Relaxed surfaces of YGaO3 (P63cm)

Miller indices refer to the conventional cell with roughly a = 6.0 Å, c = 11.6 Å. A slab's termination, or an adsorbate's site, needn't be the most stable one. Unless it was free, the lattice is the bulk crystal's, which may come from another functional.

A (11-20) slab (24 Ga, 72 O and 24 Y atoms), relaxed in r2SCAN+rVV10:
120
Lattice="10.4472 0 0 0 11.6124 0 0 0 26.6844" pbc="T T F"
O 0 1.66 7.633
O 3.582 1.792 7.805
O 6.865 1.792 7.805
O 3.377 9.864 7.756
O 7.07 9.864 7.756
O 0 9.74 7.884
Ga 3.479 0.016 8.145
Ga 6.969 0.016 8.145
Ga 0 11.517 8.134
Y 1.71 2.589 8.805
Y 8.737 2.589 8.805
Y 5.224 3.099 8.797
Y 1.774 8.544 8.802
Y 8.673 8.544 8.802
Y 5.224 9.085 8.843
O 1.737 0.171 9.029
O 8.71 0.171 9.029
O 5.224 5.404 9.043
O 1.742 6.142 8.997
O 8.705 6.142 8.997
O 5.224 11.419 9.044
O 0 3.891 9.568
O 3.688 7.736 9.684
O 6.759 7.736 9.684
O 3.272 3.844 9.799
O 7.175 3.844 9.799
Ga 0 5.844 9.75
Ga 3.476 5.784 9.763
Ga 6.972 5.784 9.763
O 0 7.818 9.926
O 5.224 1.922 10.682
O 1.902 9.714 10.757
O 8.545 9.714 10.757
O 1.588 1.886 10.924
O 8.859 1.886 10.924
Ga 5.224 0.016 10.985
O 5.224 9.738 11.022
Ga 1.75 11.596 10.967
Ga 8.697 11.596 10.967
Y 3.466 2.774 11.818
Y 6.981 2.774 11.818
Y 0 3.218 11.807
O 0 5.582 11.781
O 3.478 5.982 11.793
O 6.969 5.982 11.793
Y 3.494 8.472 11.816
Y 6.954 8.472 11.816
Y 0 8.954 11.819
O 3.484 0.227 11.884
O 6.964 0.227 11.884
O 0 11.332 11.877
O 5.224 3.936 12.672
Ga 1.74 5.816 12.777
Ga 5.224 5.795 12.769
Ga 8.707 5.816 12.777
O 1.611 7.691 12.766
O 8.836 7.691 12.766
O 1.859 3.949 12.931
O 8.589 3.949 12.931
O 5.224 7.661 13.02
O 0 1.855 13.664
O 3.365 9.756 13.753
O 7.082 9.756 13.753
Ga 3.484 0.01 13.908
Ga 6.964 0.01 13.908
O 3.613 1.885 13.919
O 6.835 1.885 13.919
Ga 0 11.601 13.916
O 0 9.742 14.013
O 5.224 5.526 14.808
O 1.74 6.033 14.8
O 8.707 6.033 14.8
O 1.745 0.176 14.892
O 8.702 0.176 14.892
Y 1.73 2.666 14.869
Y 8.717 2.666 14.869
Y 5.224 3.147 14.866
Y 1.757 8.58 14.866
Y 8.69 8.58 14.866
Y 5.224 9.024 14.877
O 5.224 11.388 14.904
O 0 3.932 15.662
Ga 0 5.822 15.699
Ga 3.474 5.79 15.717
Ga 6.973 5.79 15.717
O 3.635 7.693 15.76
O 6.812 7.693 15.76
O 3.322 3.907 15.928
O 7.125 3.907 15.928
O 0 7.729 16.002
O 5.224 2.011 16.759
Ga 5.224 0.037 16.934
O 1.952 9.65 16.886
O 8.496 9.65 16.886
Ga 1.748 11.59 16.922
Ga 8.699 11.59 16.922
O 1.536 1.93 17
O 8.911 1.93 17
O 5.224 9.698 17.116
O 0 5.613 17.64
O 0 11.21 17.641
O 3.481 0.336 17.687
O 6.966 0.336 17.687
O 3.486 5.977 17.656
O 6.961 5.977 17.656
Y 0 3.279 17.841
Y 3.45 2.738 17.882
Y 6.998 2.738 17.882
Y 3.513 8.395 17.88
Y 6.934 8.395 17.88
Y 0 8.905 17.888
Ga 1.745 5.822 18.539
Ga 8.702 5.822 18.539
Ga 5.224 5.711 18.551
O 5.224 3.933 18.801
O 1.846 4.058 18.928
O 8.601 4.058 18.928
O 1.641 7.599 18.879
O 8.806 7.599 18.879
O 5.224 7.466 19.052

A (21-30) slab (36 Ga, 108 O and 36 Y atoms), relaxed in r2SCAN+rVV10 with the first 76 atoms held:
180
Lattice="11.6124 0 0 0 15.9584 0 0 0 28.0166" pbc="T T F"
Ga 11.607 9.494 11.649
Ga 5.801 4.175 11.655
O 1.874 9.653 11.704
O 0.201 14.819 11.651
Y 2.704 14.819 11.651
O 6.007 14.819 11.651
Y 8.51 14.819 11.651
O 3.932 4.059 11.756
O 1.874 6.049 12.149
O 3.932 0.73 12.152
Ga 5.801 0.759 12.304
Ga 11.607 6.08 12.314
Y 3.183 11.399 12.309
O 5.552 11.399 12.309
Y 8.989 11.399 12.309
O 11.358 11.399 12.309
O 7.68 0.791 12.469
O 9.738 6.11 12.466
O 9.738 2.78 12.863
O 7.68 13.145 12.914
Ga 11.607 2.664 12.964
O 0.201 7.979 12.967
Y 2.704 7.979 12.967
O 6.007 7.979 12.967
Y 8.51 7.979 12.967
Ga 5.801 13.304 12.969
O 3.932 13.45 13.019
O 1.874 2.536 13.074
O 7.68 10.002 13.519
O 0.201 4.56 13.625
Y 2.704 4.56 13.625
O 6.007 4.56 13.625
Y 8.51 4.56 13.625
Ga 5.801 9.875 13.629
O 9.738 15.048 13.573
Ga 11.607 15.193 13.624
O 3.932 9.758 13.73
O 1.874 15.353 13.679
O 3.932 6.429 14.127
O 1.874 11.748 14.123
Y 3.183 1.14 14.283
O 5.552 1.14 14.283
Y 8.989 1.14 14.283
O 11.358 1.14 14.283
Ga 5.801 6.458 14.278
Ga 11.607 11.78 14.289
O 7.68 6.49 14.444
O 9.738 11.809 14.44
O 9.738 8.48 14.837
O 7.68 2.886 14.888
Ga 5.801 3.045 14.943
Ga 11.607 8.363 14.938
O 0.201 13.679 14.942
Y 2.704 13.679 14.942
O 6.007 13.679 14.942
Y 8.51 13.679 14.942
O 3.932 3.191 14.994
O 1.874 8.236 15.048
O 9.738 4.789 15.547
O 7.68 15.702 15.493
Ga 11.607 4.934 15.598
O 0.201 10.259 15.6
Y 2.704 10.259 15.6
O 6.007 10.259 15.6
Y 8.51 10.259 15.6
Ga 5.801 15.574 15.603
O 1.874 5.094 15.653
O 3.932 15.458 15.704
O 1.874 1.489 16.098
O 3.932 12.129 16.101
Ga 11.607 1.521 16.263
Y 3.183 6.839 16.258
O 5.552 6.839 16.258
Y 8.989 6.839 16.258
O 11.358 6.839 16.258
Ga 5.801 12.158 16.252
O 9.814 13.963 7.625
O 1.809 14.209 7.684
Ga 11.6 14.186 8.027
O 1.679 10.61 8.155
O 9.743 10.643 8.402
Y 3.226 15.847 8.443
Y 9.034 0.005 8.455
Ga 11.525 10.706 8.61
O 5.485 15.737 8.567
O 11.319 15.957 8.569
O 7.604 1.679 8.858
O 9.849 7.308 8.912
O 4.031 1.936 8.996
O 1.812 7.126 9.008
Y 2.564 12.495 9.011
Y 8.575 12.548 8.992
Ga 5.81 1.525 9.207
O 6.158 12.525 9.231
O 0.158 12.583 9.176
Ga 0.019 7.268 9.265
O 7.791 14.587 9.533
O 9.884 3.675 9.651
O 1.804 3.977 9.691
Y 2.623 9.143 9.653
Y 8.529 9.079 9.666
Ga 5.812 14.293 9.725
O 0.189 9.154 9.79
O 3.836 14.192 9.758
O 6.123 9.146 9.889
Ga 0.038 3.82 9.978
O 1.936 0.336 10.136
O 3.885 10.983 10.099
Y 3.142 5.716 10.316
Y 9.05 5.696 10.332
Ga 5.846 10.983 10.331
Ga 0.002 0.397 10.384
O 9.701 0.446 10.52
O 11.383 5.745 10.461
O 7.83 11.025 10.453
O 5.448 5.758 10.551
Y 2.78 2.315 10.889
Y 8.489 2.316 10.898
O 7.751 7.381 10.909
O 9.721 13.043 10.886
O 6.014 2.243 11.035
Ga 5.791 7.594 10.983
O 3.839 7.802 10.961
O 0.248 2.209 11.065
O 1.867 12.781 11.105
Ga 11.591 12.941 11.088
O 7.696 4.312 11.488
O 9.729 9.333 11.574
O 7.697 12.189 16.443
O 9.715 1.521 16.468
O 5.976 3.487 16.837
Ga 5.788 8.725 16.822
O 0.148 3.45 16.863
O 7.677 8.582 16.863
Ga 11.579 14.073 16.923
O 9.63 14.236 16.881
Y 2.688 3.377 17.001
Y 8.583 3.383 17.007
O 3.914 8.91 16.971
O 1.931 13.89 17.069
O 7.726 5.416 17.445
O 0.29 15.906 17.388
Ga 5.787 5.298 17.538
O 6.02 15.912 17.453
Y 8.42 0.014 17.595
O 9.634 10.449 17.617
Ga 11.585 10.668 17.569
Y 2.687 15.929 17.59
O 3.874 5.2 17.719
O 1.94 10.86 17.659
Ga 5.752 1.877 17.929
O 11.227 12.501 17.987
O 3.972 1.81 18.071
O 2.003 7.248 18.077
O 5.582 12.508 18.112
Ga 11.607 7.356 18.203
Y 3.238 12.548 18.227
Y 8.92 12.542 18.262
O 7.502 1.933 18.399
O 9.64 7.275 18.446
Ga 5.815 14.398 18.647
Ga 11.575 4.17 18.701
O 0.305 9.137 18.681
O 5.961 9.068 18.734
O 9.767 4.048 18.908
Y 8.378 9.111 18.918
Y 2.754 9.174 18.896
O 4.031 14.569 18.94
O 1.724 3.724 19.044
O 7.606 14.331 18.957
Ga 5.805 10.941 19.29
O 6.055 5.7 19.354
O 0.286 5.907 19.363
Y 2.617 5.741 19.455
Y 8.411 5.759 19.471
O 7.587 11.123 19.566
O 4.032 10.923 19.661
Ga 5.73 7.466 19.895
O 3.918 7.52 20.144
O 7.517 7.627 20.406

A (10-10) slab (12 Ga, 36 O and 12 Y atoms), relaxed in r2SCAN+rVV10:
60
Lattice="6.0317 0 0 0 11.6124 0 0 0 24.2827" pbc="T T F"
O 4.24 4.043 7.667
O 1.792 9.849 7.667
O 2.061 1.812 7.785
O 3.971 7.618 7.785
Y 5.962 2.618 7.872
Y 0.069 8.424 7.872
O 5.928 0.308 7.977
O 0.104 6.114 7.977
Ga 1.757 0.022 8.072
Ga 4.275 5.828 8.072
Y 2.992 3.148 9.395
Y 3.04 8.954 9.395
O 0.841 3.868 9.459
O 5.191 9.674 9.459
O 4.82 1.924 9.581
O 3.014 5.544 9.604
Ga 1.054 5.793 9.561
O 1.212 7.73 9.581
O 3.018 11.351 9.604
Ga 4.977 11.599 9.561
O 2.068 1.863 11.109
O 3.964 7.669 11.109
O 5.992 0.171 11.258
Y 6.017 2.729 11.305
Ga 4.032 5.79 11.308
O 0.039 5.977 11.258
Y 0.014 8.536 11.305
Ga 1.999 11.596 11.308
O 4.088 3.925 11.389
O 1.944 9.732 11.389
O 1.072 3.925 12.894
O 4.96 9.732 12.894
O 2.976 0.171 13.025
Y 3.001 2.729 12.978
Ga 1.017 5.79 12.975
O 3.055 5.977 13.025
Y 3.03 8.536 12.978
Ga 5.015 11.596 12.975
O 5.084 1.863 13.173
O 0.948 7.669 13.173
O 1.804 1.924 14.702
O 6.03 5.544 14.679
Ga 4.07 5.793 14.722
O 4.228 7.73 14.702
O 0.002 11.351 14.679
Ga 1.961 11.599 14.722
O 3.857 3.868 14.823
O 2.175 9.674 14.823
Y 6.007 3.148 14.888
Y 0.024 8.954 14.888
Ga 4.772 0.022 16.211
Ga 1.259 5.828 16.211
O 2.912 0.308 16.306
O 3.12 6.114 16.306
Y 2.946 2.618 16.41
Y 3.085 8.424 16.41
O 5.077 1.812 16.498
O 0.955 7.618 16.498
O 1.224 4.043 16.615
O 4.807 9.849 16.615
